Relaxed surfaces of IrSiNb6 (P-4m2)

Miller indices refer to the conventional cell with roughly a = 5.1 Å, c = 10.2 Å. A slab's termination, or an adsorbate's site, needn't be the most stable one. Unless it was free, the lattice is the bulk crystal's, which may come from another functional.

A (001) slab (4 Ir, 24 Nb and 4 Si atoms), relaxed in r2SCAN:
32
Lattice="7.2392 0 0 0 7.2392 0 0 0 25.0493" pbc="T T F"
Nb 0 0 7.514
Si 5.464 1.775 8.747
Si 1.775 5.464 8.747
Nb 2.658 0.892 8.786
Nb 0.892 2.658 8.786
Nb 6.347 4.581 8.786
Nb 4.581 6.347 8.786
Nb 3.62 3.62 9.726
Nb 0 0 10.007
Nb 4.523 0.891 11.227
Nb 6.348 2.717 11.227
Nb 0.891 4.523 11.227
Nb 2.717 6.348 11.227
Ir 1.819 1.819 11.278
Ir 5.421 5.421 11.278
Nb 3.62 3.62 12.433
Nb 0 0 12.616
Nb 2.729 0.903 13.822
Ir 5.438 1.801 13.771
Nb 0.903 2.729 13.822
Nb 6.336 4.511 13.822
Ir 1.801 5.438 13.771
Nb 4.511 6.336 13.822
Nb 3.62 3.62 15.042
Nb 0 0 15.324
Nb 4.511 0.962 16.264
Si 1.844 1.844 16.302
Nb 6.278 2.728 16.264
Nb 0.962 4.511 16.264
Si 5.395 5.395 16.302
Nb 2.728 6.278 16.264
Nb 3.62 3.62 17.535

A (001) slab (2 Ir, 12 Nb and 2 Si atoms), relaxed in r2SCAN with the first 8 atoms held:
16
Lattice="5.1189 0 0 0 5.1189 0 0 0 23.7859" pbc="T T F"
Nb 0 0 10.01
Nb 2.559 1.292 11.215
Nb 2.559 3.827 11.215
Ir 0 2.559 11.266
Nb 0 0 12.525
Ir 2.559 0 13.784
Nb 1.292 2.559 13.834
Nb 3.827 2.559 13.834
Nb 0 0 7.536
Si 2.559 0 8.692
Nb 1.252 2.559 8.732
Nb 3.867 2.559 8.732
Nb 0 0 15.3
Si 0 2.559 16.247
Nb 2.559 1.238 16.264
Nb 2.559 3.881 16.264

A (100) slab (6 Ir, 36 Nb and 6 Si atoms), relaxed in r2SCAN with the first 18 atoms held:
48
Lattice="5.1189 0 0 0 10.2693 0 0 0 30.1173" pbc="T T F"
Nb 2.559 1.309 12.49
Nb 2.559 6.398 12.509
Nb 0 0 13.782
Nb 0 2.515 13.782
Si 2.559 3.859 13.782
Nb 0 5.135 13.782
Nb 0 7.754 13.782
Ir 2.559 9.01 13.782
Nb 2.559 1.309 15.074
Nb 2.559 6.398 15.054
Ir 0 1.259 16.341
Nb 1.273 3.871 16.341
Nb 3.846 3.871 16.341
Si 0 6.41 16.341
Nb 1.292 8.96 16.341
Nb 3.827 8.96 16.341
Nb 2.559 1.309 17.608
Nb 2.559 6.398 17.628
Nb 2.559 6.734 7.51
Nb 0 10.261 8.726
Nb 0 2.55 8.755
Si 2.559 3.869 8.774
Nb 0 5.144 8.832
Nb 0 7.675 8.797
Ir 2.559 8.951 8.757
Nb 2.559 1.281 9.738
Nb 2.559 6.336 9.943
Ir 0 1.268 11.213
Nb 1.266 3.827 11.25
Nb 3.853 3.827 11.25
Nb 1.286 8.959 11.226
Nb 3.833 8.959 11.226
Si 0 6.393 11.275
Nb 0 2.519 18.894
Si 2.559 3.887 18.877
Nb 0 5.131 18.857
Nb 0 7.735 18.863
Ir 2.559 9.009 18.902
Nb 0 10.245 18.897
Nb 2.559 1.331 20.173
Nb 2.559 6.346 20.4
Nb 1.291 3.806 21.333
Nb 3.828 3.806 21.333
Si 0 6.378 21.321
Nb 1.307 8.963 21.365
Nb 3.811 8.963 21.365
Ir 0 1.247 21.539
Nb 2.559 1.232 22.638

A (101) slab (6 Ir, 36 Nb and 6 Si atoms), relaxed in r2SCAN with the first 16 atoms held:
48
Lattice="5.1189 0 0 0 11.4744 0 0 0 27.9549" pbc="T T F"
Si 0 2.311 11.971
Nb 0 9.158 12.524
Nb 2.559 1.727 13.118
Nb 1.292 4.594 13.109
Nb 3.827 4.594 13.109
Nb 2.559 7.503 13.143
Si 2.559 10.361 13.124
Nb 0 0.028 13.693
Ir 0 6.892 14.255
Nb 0 2.373 14.862
Nb 2.559 0.591 15.396
Ir 2.559 3.497 15.422
Nb 2.559 6.372 15.411
Nb 1.273 9.23 15.42
Nb 3.846 9.23 15.42
Nb 0 4.624 15.984
Si 0 4.661 7.724
Nb 0 11.348 8.164
Nb 2.559 4.111 8.42
Nb 2.559 9.871 8.531
Si 2.559 1.157 8.646
Nb 1.301 6.872 8.64
Nb 3.818 6.872 8.64
Nb 0 2.276 9.133
Ir 0 9.193 9.59
Nb 0 4.595 10.365
Nb 1.281 0.048 10.847
Nb 3.838 0.048 10.847
Nb 2.559 2.892 10.764
Nb 2.559 8.727 10.803
Ir 2.559 5.789 10.852
Nb 0 6.913 11.415
Si 0 0.016 16.561
Nb 0 6.894 17.113
Nb 1.29 2.304 17.635
Nb 3.829 2.304 17.635
Nb 2.559 5.231 17.721
Si 2.559 8.091 17.654
Nb 2.559 10.875 17.729
Nb 0 9.252 18.368
Ir 0 4.564 18.983
Nb 0 0.216 19.362
Nb 1.306 6.9 19.8
Nb 3.813 6.9 19.8
Ir 2.559 1.307 19.88
Nb 2.559 9.607 19.911
Nb 2.559 3.93 19.968
Nb 0 2.415 20.463

A (114) slab (10 Ir, 60 Nb and 10 Si atoms), relaxed in r2SCAN:
80
Lattice="7.2392 0 0 0 17.7506 0 0 0 24.255" pbc="T T F"
Nb 0.749 1.636 7.624
Nb 2.95 6.082 7.653
Nb 0.759 10.549 7.654
Nb 2.823 14.942 7.693
Nb 3.802 2.844 7.9
Nb 7.129 16.219 7.927
Nb 0.052 7.186 7.966
Nb 3.556 11.681 7.982
Ir 5.451 5.145 8.102
Si 5.423 14.053 8.112
Ir 5.487 0.795 8.167
Si 5.403 9.617 8.155
Nb 2.638 0.11 8.446
Nb 1.047 4.542 8.536
Nb 2.583 8.982 8.516
Nb 0.978 13.42 8.498
Nb 4.487 16.338 9.443
Nb 4.483 7.455 9.537
Nb 6.367 11.862 9.491
Nb 6.36 3.102 9.55
Ir 1.812 2.233 10.033
Nb 3.585 4.412 9.984
Nb 0.022 8.878 9.982
Nb 3.591 13.319 10.007
Nb 0.007 17.706 10.029
Si 1.82 6.704 10.069
Si 1.794 11.149 10.074
Ir 1.77 15.608 10.065
Nb 4.505 1.577 10.623
Nb 6.39 6.01 10.577
Nb 4.488 10.427 10.564
Nb 6.298 14.812 10.567
Nb 2.707 0.048 11.599
Nb 0.926 4.495 11.618
Nb 2.72 8.907 11.56
Nb 0.879 13.358 11.551
Nb 7.231 1.499 12.089
Nb 3.647 5.959 12.127
Si 5.437 8.165 12.102
Nb 3.61 14.835 12.127
Ir 5.41 17.041 12.101
Si 5.437 3.753 12.152
Nb 7.231 10.419 12.166
Ir 5.41 12.628 12.154
Nb 0.926 7.424 12.637
Nb 2.72 3.012 12.695
Nb 2.707 11.871 12.656
Nb 0.879 16.311 12.704
Nb 4.505 10.342 13.632
Nb 4.488 1.492 13.691
Nb 6.39 5.909 13.678
Nb 6.298 14.858 13.688
Si 1.794 0.77 14.181
Si 1.82 5.215 14.186
Ir 1.812 9.686 14.222
Nb 0.007 11.963 14.226
Ir 1.77 14.061 14.19
Nb 3.591 16.351 14.248
Nb 0.022 3.041 14.273
Nb 3.585 7.507 14.271
Nb 4.483 4.464 14.718
Nb 6.36 8.817 14.704
Nb 6.367 0.057 14.764
Nb 4.487 13.331 14.812
Nb 2.583 2.937 15.739
Nb 1.047 7.377 15.719
Nb 2.638 11.809 15.809
Nb 0.978 16.25 15.757
Si 5.403 2.302 16.1
Ir 5.487 11.124 16.088
Si 5.423 15.616 16.143
Ir 5.451 6.774 16.153
Nb 3.556 0.237 16.273
Nb 0.052 4.733 16.289
Nb 7.129 13.451 16.328
Nb 3.802 9.075 16.355
Nb 0.759 1.37 16.601
Nb 2.95 5.837 16.602
Nb 0.749 10.282 16.631
Nb 2.823 14.727 16.562

A (212) slab (10 Ir, 60 Nb and 10 Si atoms), relaxed in r2SCAN with the first 24 atoms held:
80
Lattice="11.4462 0 0 2.2892 11.2437 0 0 0 24.2155" pbc="T T F"
Nb 4.578 1.432 10.51
Nb 6.879 5.621 10.516
Nb 2.283 11.205 10.543
Nb 11.446 6.958 10.553
Nb 9.163 0.425 11.582
Nb 11.446 4.661 11.577
Nb 4.567 6.092 11.572
Nb 6.868 10.283 11.577
Si 2.289 0.67 12.103
Nb 2.867 3.47 12.12
Ir 5.723 3.511 12.09
Nb 8.579 3.461 12.1
Ir 9.157 6.277 12.11
Nb 4.009 9.131 12.097
Nb 9.726 9.126 12.086
Si 12.591 9.118 12.096
Nb 6.861 0.893 12.634
Nb 11.446 2.364 12.601
Nb 2.3 6.554 12.607
Nb 6.868 7.89 12.644
Nb 4.585 1.357 13.673
Nb 6.868 5.593 13.668
Nb 11.435 7.024 13.663
Nb 2.289 11.215 13.668
Nb 9.018 2.984 7.546
Nb 2.464 4.153 7.606
Nb 4.562 8.614 7.627
Nb 9.36 9.794 7.625
Nb 0.439 1.484 7.905
Nb 6.12 1.455 7.933
Nb 1.581 7.186 7.908
Nb 7.227 7.161 7.955
Ir 3.338 1.652 8.108
Ir 6.865 4.325 8.133
Si 10.301 7.225 8.116
Si 2.209 10.029 8.09
Nb 11.514 4.675 8.407
Nb 9.082 0.596 8.468
Nb 4.576 6.194 8.514
Nb 6.987 10.2 8.505
Nb 4.6 3.766 9.444
Nb 4.584 10.737 9.42
Nb 9.197 5.144 9.494
Nb 11.426 9.389 9.492
Nb 2.857 8.142 9.945
Nb 8.538 8.199 9.945
Nb 1.605 2.471 9.99
Nb 7.389 2.453 10.034
Ir 10.288 2.592 9.987
Ir 2.274 5.331 10.028
Si 5.727 8.191 10.051
Si 9.145 10.986 10.057
Si 9.175 1.619 14.149
Si 8.007 10.044 14.139
Nb 4.068 4.433 14.222
Ir 1.132 4.469 14.18
Ir 4.569 7.217 14.203
Nb 5.192 10.111 14.204
Nb 10.879 10.132 14.213
Nb 9.813 4.409 14.256
Nb 6.894 3.227 14.696
Nb 9.113 7.509 14.674
Nb 2.273 1.887 14.759
Nb 2.259 8.826 14.812
Nb 6.917 0.779 15.654
Nb 11.328 2.313 15.718
Nb 6.784 8.047 15.716
Nb 2.271 6.4 15.758
Si 4.625 2.551 16.115
Ir 8.042 5.451 16.1
Ir 11.413 8.214 16.096
Si 3.462 11.031 16.1
Nb 12.157 11.139 16.245
Nb 5.337 5.345 16.309
Nb 10.874 5.642 16.348
Nb 6.502 10.992 16.253
Nb 4.384 8.433 16.527
Nb 8.938 2.899 16.563
Nb 2.338 4.005 16.555
Nb 9.138 9.6 16.588

A (113) slab (10 Ir, 60 Nb and 10 Si atoms), relaxed in r2SCAN with the first 29 atoms held:
80
Lattice="7.2392 0 0 3.6196 14.9456 0 0 0 27.2511" pbc="T T F"
Nb 3.62 7.954 11.456
Nb 8.149 9.484 11.749
Nb 2.723 2.045 11.779
Si 5.429 5.763 11.773
Nb 7.239 3.525 12.04
Ir 5.429 1.347 12.371
Nb 2.71 5.118 12.4
Nb 4.516 12.562 12.364
Nb 7.239 14.112 12.7
Nb 0.896 0.717 13.035
Nb 6.329 8.162 12.999
Ir 9.049 11.932 13.028
Nb 3.62 9.755 13.359
Si 9.049 7.516 13.626
Nb 6.343 11.234 13.62
Nb 4.529 3.795 13.65
Nb 7.239 5.325 13.943
Nb 4.529 6.854 14.236
Si 1.81 3.134 14.26
Nb 9.963 14.361 14.266
Nb 3.62 0.895 14.527
Nb 6.329 2.488 14.887
Nb 8.135 9.932 14.851
Ir 5.429 13.663 14.858
Nb 3.62 11.483 15.187
Nb 2.71 5.532 15.486
Ir 5.429 9.302 15.515
Nb 8.135 13.033 15.522
Nb 7.239 7.125 15.846
Nb 7.955 3.04 7.572
Nb 3.64 4.086 7.733
Nb 8.548 5.956 8.217
Ir 5.498 2.303 8.257
Nb 6.462 13.584 8.305
Nb 10.751 14.881 8.35
Nb 2.599 1.634 8.67
Si 9.059 12.768 8.846
Nb 4.415 9.194 8.854
Nb 7.202 10.421 9.006
Nb 6.42 4.788 9.332
Nb 4.614 12.184 9.315
Si 9.06 8.375 9.441
Nb 3.667 6.102 9.492
Nb 4.507 0.269 9.829
Ir 1.823 3.974 9.944
Nb 6.27 7.822 9.913
Nb 7.259 1.729 10.224
Nb 2.764 10.789 10.499
Nb 4.532 3.411 10.574
Ir 5.408 14.571 10.569
Nb 7.233 12.312 10.829
Nb 8.122 6.442 11.158
Si 5.438 10.151 11.166
Nb 9.933 13.873 11.171
Nb 0.866 1.127 16.123
Si 5.426 4.892 16.104
Nb 2.751 8.607 16.111
Nb 3.641 2.736 16.45
Si 5.423 0.492 16.702
Nb 8.111 4.216 16.749
Nb 6.304 11.712 16.714
Nb 3.601 13.28 17.07
Nb 4.619 7.239 17.32
Ir 9.025 11.01 17.311
Nb 6.374 14.81 17.368
Nb 7.289 8.952 17.724
Nb 6.19 2.864 17.947
Ir 1.865 6.67 17.903
Nb 4.467 10.357 18.006
Nb 3.66 4.697 18.279
Si 1.815 2.271 18.38
Nb 6.607 5.959 18.51
Nb 8.248 13.398 18.551
Nb 7.184 0.252 18.837
Nb 4.402 1.414 19.018
Si 5.426 12.83 19.037
Nb 2.625 8.801 19.151
Ir 5.428 8.416 19.472
Nb 7.132 10.799 19.485
Nb 10.085 11.889 19.574

A (112) slab (8 Ir, 48 Nb and 8 Si atoms), relaxed in r2SCAN with the first 24 atoms held:
64
Lattice="7.2392 0 0 0 12.5644 0 0 0 25.891" pbc="T T F"
Ir 5.429 4.236 11.124
Si 1.81 10.505 11.115
Nb 2.71 0.534 11.842
Nb 2.723 3.669 11.842
Nb 3.62 8.363 11.819
Nb 0 2.167 11.88
Nb 6.343 6.862 11.857
Nb 6.329 9.996 11.857
Si 5.429 0.025 12.584
Ir 1.81 6.294 12.575
Nb 4.516 2.636 13.307
Nb 0 4.222 13.329
Nb 0.91 8.948 13.344
Nb 3.62 10.505 13.329
Nb 0.91 12.062 13.313
Nb 4.516 5.809 13.35
Ir 1.81 2.151 14.082
Si 5.429 8.42 14.073
Nb 3.62 0.082 14.838
Nb 6.343 1.583 14.8
Nb 2.723 4.776 14.815
Nb 0 6.278 14.778
Nb 2.71 7.911 14.815
Nb 6.329 11.013 14.8
Nb 4.285 6.977 7.538
Nb 7.23 8.056 7.482
Nb 0.78 0.839 7.579
Nb 3.478 1.848 7.583
Nb 1.215 3.727 7.589
Nb 4.903 9.989 7.614
Si 5.45 0.025 8.323
Ir 1.826 6.365 8.252
Nb 0.03 10.369 8.794
Nb 6.425 2.632 8.915
Nb 3.59 4.117 8.914
Nb 6.254 5.828 8.872
Nb 2.782 9.038 8.901
Nb 2.651 12.13 8.893
Si 1.804 2.115 9.716
Ir 5.431 8.378 9.675
Nb 4.509 1.608 10.336
Nb 0.871 4.706 10.32
Nb 0.032 0.01 10.354
Nb 3.621 6.285 10.384
Nb 0.898 7.932 10.393
Nb 4.506 11.05 10.389
Ir 5.425 4.181 15.531
Si 1.801 10.521 15.522
Nb 0.982 0.507 16.26
Nb 3.653 2.247 16.327
Nb 0.828 3.714 16.328
Nb 4.534 6.748 16.308
Nb 0.024 8.489 16.264
Nb 4.422 9.95 16.291
Si 1.763 6.346 16.849
Ir 5.466 0.059 16.931
Nb 2.959 11.992 17.644
Nb 6.231 2.416 17.736
Nb 3.528 4.446 17.689
Nb 6.449 5.711 17.659
Nb 2.538 8.9 17.654
Nb 7.217 10.74 17.651
Ir 1.806 2.101 18.132
Si 5.461 8.382 18.153
